Relaxed structures: amorphous Si20Ge13.5S66.5

A learned potential made each cell by melting and quenching, and set its density. DFT then relaxed only the atoms.

A cell of the glass (Ge11S53Si16), relaxed in r2SCAN-D3:
80
Lattice="13.8156 0 0 0 13.8156 0 0 0 13.8156" pbc="T T T"
Si 7.208 12.771 0.008
Si 2.128 2.477 0.181
S 13.266 12.669 0.617
S 4.028 3.325 0.677
S 6.7 9.109 0.893
Si 1.13 0.079 1.08
S 9.013 12.368 1.086
S 10.771 5.613 1.309
Ge 9.719 0.661 1.441
S 0.634 9.444 1.382
S 5.566 12.456 1.425
S 10.837 8.952 1.737
S 0.807 2.057 1.804
S 8.239 2.103 2.09
Si 0.367 11.452 2.117
Si 5.786 10.509 2.215
S 2.059 12.643 2.548
Si 10.774 7.025 2.803
Ge 12.807 9.128 2.831
S 3.866 9.752 2.801
S 11.288 0.311 3.078
S 13.019 11.049 3.878
S 5.509 6.796 4.035
S 9.011 6.879 3.969
S 12.584 7.275 3.998
S 6.787 10.156 4.095
Si 5.082 8.895 4.313
S 3.143 3.838 4.76
Si 10.253 0.495 4.877
S 8.126 0.195 4.993
S 2.201 5.64 5.128
S 10.847 2.376 5.705
Ge 4.119 6.648 5.736
Si 9.531 7.46 5.956
S 4.014 8.812 6.188
S 10.58 9.304 6.268
S 10.846 12.771 6.304
S 10.661 5.774 6.622
Si 8.819 13.064 6.762
Ge 3.808 3.566 6.868
S 5.108 1.679 6.974
S 7.7 7.89 6.973
S 7.918 3.666 7.223
S 7.603 11.494 7.445
Si 9.708 2.578 7.488
S 4.785 5.435 7.521
S 2.592 13.043 7.498
Ge 8.888 9.637 7.684
Si 3.449 1.013 8.254
S 2.26 2.777 8.259
S 8.888 0.736 8.431
Ge 6.911 2.315 8.792
Ge 10.448 5.493 8.827
S 10.96 3.334 9.046
Si 3.259 12.345 9.412
S 4.688 10.788 9.451
S 8.527 6.04 9.787
S 9.343 9.733 9.837
S 11.78 6.828 10.013
S 4.099 0.372 10.152
S 2.696 8.049 10.44
Ge 9.792 7.673 10.649
S 1.701 11.447 10.55
Si 3.28 10.041 10.883
S 4.49 4.953 11.23
S 6.202 8.169 11.447
Ge 4.263 7.109 11.737
S 7.11 11.405 12.132
S 1.422 3.983 12.673
S 6.906 0.75 12.825
S 9.486 8.009 12.766
Si 5.959 9.791 12.834
S 9.724 2.986 12.857
S 3.851 10.248 12.934
Si 3.381 4.759 13.063
S 2.32 0.511 13.194
S 10.769 1.287 13.386
Ge 11.554 7.359 13.651
Ge 7.583 2.873 13.792
S 3.486 6.763 13.791

A cell of the glass (Ge11S54Si16), relaxed in r2SCAN-D3:
81
Lattice="13.8747 0 0 0 13.8747 0 0 0 13.8747" pbc="T T T"
Si 1.095 2.063 0.14
S 10.503 2.255 0.246
Ge 6.425 0.156 0.578
Si 0.803 9.649 0.595
Si 12.378 1.406 0.836
S 2.776 0.944 0.898
S 5.138 12.234 0.886
S 8.469 13.24 1.045
S 13.783 7.776 1.097
S 3.478 4.372 1.407
S 6.059 2.065 1.637
Si 9.825 0.862 1.717
S 13.717 2.835 1.694
Si 3.94 2.39 1.946
S 11.663 13.723 2.111
S 0.502 10.629 2.481
S 4.741 8.147 2.886
Si 13.339 8.814 2.917
S 11.251 9.115 3.328
S 9.181 2.018 3.378
S 7.295 10.507 3.389
S 6.334 4.824 3.688
S 3.54 2.168 4.024
Si 5.278 6.592 4.275
Si 5.783 9.335 4.328
S 10.514 5.96 4.719
S 0.027 7.733 4.689
S 9.879 12.317 4.673
Ge 4.722 3.842 4.894
Ge 9.03 0.491 5.013
Si 7.843 11.766 5.027
Ge 11.703 7.809 5.069
S 3.541 5.722 5.163
S 6.899 13.68 5.169
S 4.497 10.68 5.417
S 6.535 7.757 5.538
S 11.995 2.871 5.965
Si 10.855 4.629 6.36
S 12.538 13.51 6.545
Ge 10.128 1.881 6.738
S 5.563 3.006 6.778
S 8.968 3.786 6.864
S 7.698 10.701 6.884
S 11.138 8.884 6.979
S 1.993 3.691 7.277
Si 5.588 10.697 7.254
S 1.962 0.059 7.485
S 11.879 5.627 7.945
Ge 11.53 12.023 7.94
S 8.467 6.759 7.951
Ge 4.031 3.802 8.182
Si 10.522 7.253 8.222
Si 13.843 13.811 8.214
Si 1.88 1.94 8.496
S 5.263 9.015 8.504
S 4.801 12.214 8.53
S 9.52 13.085 8.61
S 4.491 5.883 8.782
S 10.185 1.095 8.874
S 13.818 1.76 9.357
S 13.191 12.243 9.498
S 3.627 2.242 9.73
Si 4.447 10.5 9.783
Si 8.618 6.619 10.069
S 2.436 9.821 10.095
S 10.452 7.699 10.323
S 6.929 3.897 10.553
Ge 5.59 5.718 10.738
S 8.829 4.656 10.914
S 6.943 7.461 11.053
S 5.553 10.589 11.614
S 2.714 12.854 11.931
Ge 2.024 10.729 12.077
S 6.046 0.402 12.245
S 4.113 6.048 12.353
S 1.584 3.429 12.468
Ge 4.804 12.465 12.565
S 13.788 10.588 12.751
Ge 3.726 3.935 13.052
S 13.617 0.649 13.158
S 2.846 9.596 13.826

A cell of the glass (Ge11S53Si16), relaxed in r2SCAN-D3:
80
Lattice="13.8156 0 0 0 13.8156 0 0 0 13.8156" pbc="T T T"
S 11.47 4.564 0.878
S 4.871 13.282 1.075
Si 8.021 6.064 1.213
S 5.915 6.07 1.552
S 8.994 7.929 1.578
Ge 13.277 5.447 1.866
S 12.966 13.159 2.227
S 7.956 0.616 2.261
S 8.648 4.511 2.553
S 2.133 1.209 2.837
Ge 3.632 13.403 2.927
S 5.268 2.855 3.132
Ge 6.526 4.667 3.171
S 12.974 7.186 3.19
S 0.54 4.178 3.324
Si 0.833 13.447 3.502
S 11.031 1.996 3.584
S 2.229 11.815 3.588
Si 6.554 1.247 3.738
Si 9.3 0.819 3.917
Si 11.969 0.096 3.951
S 10.234 12.819 4.537
S 5.223 13.579 4.483
Si 0.146 5.881 4.573
S 13.446 10.169 4.699
S 6.261 5.965 4.982
S 13.617 0.191 5.293
S 7.911 1.672 5.317
S 1.887 6.68 5.502
S 12.821 5.447 6.329
S 10.607 8.826 6.347
S 4.375 3.212 6.441
Si 12.633 9.706 6.448
Ge 5.88 4.788 6.793
Si 0.549 6.65 7.181
S 7.736 4.138 7.797
S 4.602 6.325 7.929
S 0.012 8.543 7.923
S 12.066 11.237 7.942
S 3.76 0.44 8.102
Si 10.538 9.822 8.189
Ge 3.777 2.65 8.528
S 13.564 2.627 8.904
S 7.496 0.676 8.976
S 1.405 5.952 9.031
S 8.685 10.652 8.988
Ge 1.653 3.748 9.271
S 4.092 11.219 9.296
S 11.018 0.68 9.365
Si 7.175 2.766 9.355
S 7.797 7.292 9.452
Ge 5.658 7.394 9.451
S 10.869 8.364 9.778
Si 3.297 13.154 9.859
S 1.168 13.127 9.975
S 5.244 3.25 10.128
Si 9.125 1.013 10.321
Si 8.957 9.016 10.299
S 8.671 3.052 10.829
S 4.167 7.864 10.966
Ge 13.35 3.048 11.096
Ge 3.478 10.028 11.063
S 12.011 4.856 11.152
S 1.269 9.828 11.286
Ge 11.557 13.789 11.415
S 4.26 0.187 11.549
S 1.681 3.525 11.498
Si 0.71 11.876 11.636
S 12.392 11.739 11.771
S 9.416 13.654 12.082
S 8.529 9.366 12.338
S 12.768 1.452 12.546
S 11.55 7.725 12.948
S 4.496 10.601 12.923
S 8.505 5.816 12.958
Si 12.281 5.694 13.08
Ge 3.624 12.63 13.194
Si 9.467 7.683 13.338
S 1.431 12.626 13.51
S 0.48 5.92 13.745

A cell of the glass (Ge11S54Si16), relaxed in r2SCAN-D3:
81
Lattice="13.8747 0 0 0 13.8747 0 0 0 13.8747" pbc="T T T"
Si 6.279 13.487 0.077
Ge 12.511 6.852 0.31
Ge 9.132 8.047 0.321
S 12.887 4.659 0.428
S 9.676 3.361 0.537
S 10.056 13.733 0.498
S 6.993 1.552 0.648
Si 1.09 7.518 1.331
Si 9.019 1.516 1.356
S 8.218 6.371 1.423
S 9.969 9.774 1.483
Si 11.518 3.569 1.611
S 12.639 1.741 1.724
Ge 3.801 6.984 1.677
S 6.176 9.48 1.72
S 2.058 5.653 1.822
S 2.642 8.903 1.77
S 5.13 12.758 1.8
S 3.823 0.328 2.052
S 13.053 7.743 2.291
Ge 6.865 7.604 2.69
S 5.117 6.456 3.375
S 9.284 1.404 3.5
S 11.145 4.46 3.513
Ge 9.246 9.828 3.586
Ge 12.966 10.974 3.932
S 8.362 11.82 3.91
Si 9.513 3.351 4.385
S 8.105 8.132 4.44
S 7.617 4.347 4.646
S 11.131 9.464 4.792
S 0.682 9.664 5.091
S 12.218 12.524 5.584
S 4.501 2.173 5.799
S 4.047 12.496 5.952
S 1.734 4.677 6.095
Ge 7.706 11.8 6.109
S 12.745 6.745 6.198
S 7.227 0.161 6.36
S 10.023 3.25 6.474
Si 11.267 10.91 6.465
S 4.923 5.809 6.609
Si 5.134 0.306 6.715
Si 8.177 4.306 6.721
Si 13.701 8.628 6.704
S 6.326 9.181 6.974
S 1.015 1.588 7.203
Si 0.509 5.981 7.293
Ge 4.948 3.693 7.403
S 9.46 11.308 7.49
S 8.496 6.256 7.584
Ge 6.403 7.041 7.76
Si 1.624 3.519 7.881
S 1.39 7.814 7.925
S 12.377 9.802 7.926
Si 3.435 12.33 8.007
S 6.982 3.229 8.165
S 1.329 12.293 8.356
S 4.53 0.111 8.777
Si 0.661 0.36 8.9
S 0.146 4.639 8.932
Si 5.632 9.675 8.945
S 3.443 3.557 9.044
S 3.639 10.417 8.973
S 12.494 13.825 9.415
S 5.666 7.697 9.79
S 6.935 11.139 9.848
S 1.285 1.196 10.768
Si 13.162 0.624 11.323
Ge 5.977 11.614 11.823
S 11.824 2.089 12.091
S 5.011 13.608 12.225
S 4.517 10.022 12.4
S 7.813 8.585 12.48
S 10.778 7.329 12.908
S 13.17 13.184 13.029
S 0.479 7.544 13.153
S 7.598 11.927 13.331
Ge 5.862 8.674 13.527
S 4.825 6.718 13.582
Si 11.888 0.82 13.813

A cell of the glass (Ge10S52Si16), relaxed in r2SCAN-D3:
78
Lattice="13.7 0 0 0 13.7 0 0 0 13.7" pbc="T T T"
S 7.668 7.499 0.056
Si 9.793 7.685 0.278
S 10.755 5.762 0.352
S 10.637 11.702 0.359
Si 2.712 10.843 0.596
S 8.564 0.463 0.788
S 11.988 1.295 0.777
S 0.58 10.757 0.849
S 3.595 12.75 0.938
Si 10.517 13.56 1.36
S 0.567 7.311 2.032
S 10.473 8.751 2.008
S 9.739 5.258 2.093
S 3.306 9.532 2.157
Si 1.173 9.349 2.325
Si 12.42 1.135 2.836
S 2.004 4.298 2.981
S 0.82 0.654 3.163
Ge 10.241 7.027 3.39
S 7.494 10.67 3.456
S 10.978 13.42 3.453
Ge 0.769 2.703 3.911
S 12.306 3.022 3.873
S 4.443 1.505 4.003
Si 0.065 7.549 4.08
S 0.314 9.659 4.253
S 8.387 7.213 4.603
S 12.024 6.567 4.75
Si 2.326 4.983 4.98
Ge 8.568 9.421 5.004
Si 6.595 11.451 5.214
S 4.48 11.884 5.229
S 10.616 9.927 5.381
Si 5.217 0.145 5.519
S 1.566 6.835 5.536
S 7.286 13.481 5.55
S 4.326 4.839 5.706
Ge 3.899 2.662 5.782
S 1.57 3.117 6.038
S 7.12 9.994 6.652
S 4.608 1.264 7.29
Ge 10.677 8.405 7.345
S 13.005 8.731 7.676
S 13.06 12.451 8.042
S 10.187 10.144 8.923
Ge 12.326 10.436 8.855
S 13.176 3.451 9.234
S 2.401 12.437 9.493
S 4.973 4.574 9.568
Ge 10.805 4.928 9.588
Si 0.303 12.466 9.924
S 2.544 2.187 10.075
S 6.374 3.207 10.247
S 1.971 5.766 10.348
S 8.297 6.333 10.406
S 5.568 12.461 10.539
Si 0.5 2.223 10.731
S 6.93 9.295 10.654
Si 3.25 4.104 10.827
Si 0.045 4.911 10.768
S 13.303 10.722 10.883
S 12.243 6.305 10.951
S 9.947 3.3 11.071
S 13.346 0.367 11.222
S 8.788 12.401 11.239
Ge 3.527 12.131 11.38
Ge 8.083 4.341 11.492
Si 7.015 11.248 11.535
Si 8.235 8.027 11.777
S 10.197 8.774 12.189
S 0.228 3.514 12.395
S 3.347 10.147 12.379
Ge 5.668 2.512 12.64
S 3.897 4.053 12.799
S 2.855 13.636 12.915
Si 8.729 12.353 13.361
S 7.316 4.04 13.482
S 6.996 11.149 13.658

A cell of the glass (Ge11S53Si16), relaxed in r2SCAN-D3:
80
Lattice="13.8156 0 0 0 13.8156 0 0 0 13.8156" pbc="T T T"
S 12.873 3.706 0.081
Si 12.35 8.069 0.131
Si 3.196 11.616 0.173
S 6.617 8.933 0.336
Ge 6.931 3.613 0.396
S 0.314 7.141 0.81
Si 4.579 9.283 0.832
S 1.339 12.383 0.871
S 2.158 4.415 1.313
S 7.148 5.61 1.25
S 10.734 8.416 1.531
Ge 11.628 10.434 1.481
Si 3.865 3.157 1.714
S 7.405 1.933 1.795
S 4.561 11.211 1.772
S 10.52 12.304 1.793
Si 0.237 3.678 1.875
S 3.839 7.672 2.095
S 3.539 1.153 2.392
S 0.106 1.616 2.398
S 10.727 2.246 2.759
Ge 8.657 2.745 3.411
S 13.239 4.925 3.408
S 4.839 3.918 3.483
S 12.335 10.388 3.811
S 8.811 4.923 3.947
Si 10.559 11.728 3.876
Si 3.591 8.455 4.027
S 1.811 9.666 4.123
S 8.587 11.055 4.107
Si 3.932 2.137 4.239
Ge 11.752 3.501 4.269
Si 0.533 1.529 4.492
S 1.045 13.23 4.639
S 5.339 9.542 4.659
Si 13.176 12.067 5.137
S 8.433 1.445 5.219
S 3.25 6.715 5.211
S 2.121 2.698 5.251
S 11.329 13.132 5.256
S 10.192 4.602 5.449
S 5.013 0.859 5.532
S 12.796 2.205 5.778
Ge 8.314 10.377 6.248
Si 6.669 1.994 6.287
Ge 1.759 9.918 6.342
S 8.35 8.156 6.361
S 6.353 4.083 6.59
S 11.884 7.734 6.619
Si 4.957 10.163 6.669
S 13.606 10.908 6.866
S 3.283 11.457 6.899
Ge 2.855 7.734 7.155
S 6.603 11.409 7.207
Si 10.127 8.589 7.461
S 10.099 10.73 7.492
S 4.766 8.526 8.019
S 6.987 1.392 8.303
S 2.502 5.901 8.386
Si 6.907 3.521 8.591
Si 12.171 7.266 8.679
S 12.72 5.244 8.996
S 8.754 4.351 9.273
S 10.28 7.851 9.445
S 0.004 8.32 9.585
Ge 0.775 6.239 9.728
S 5.621 4.248 10.113
Si 7.531 4.74 10.993
S 1.442 5.368 11.642
S 7.81 6.72 11.644
S 8.152 3.236 12.395
S 11.744 6.784 12.373
S 3.832 13.198 12.726
S 4.29 6.525 12.771
Ge 13.559 5.648 13.06
S 3.173 9.684 13.089
Ge 6.267 6.865 13.317
Ge 1.972 0.421 13.51
S 12.882 10.144 13.544
S 4.814 3.119 13.654
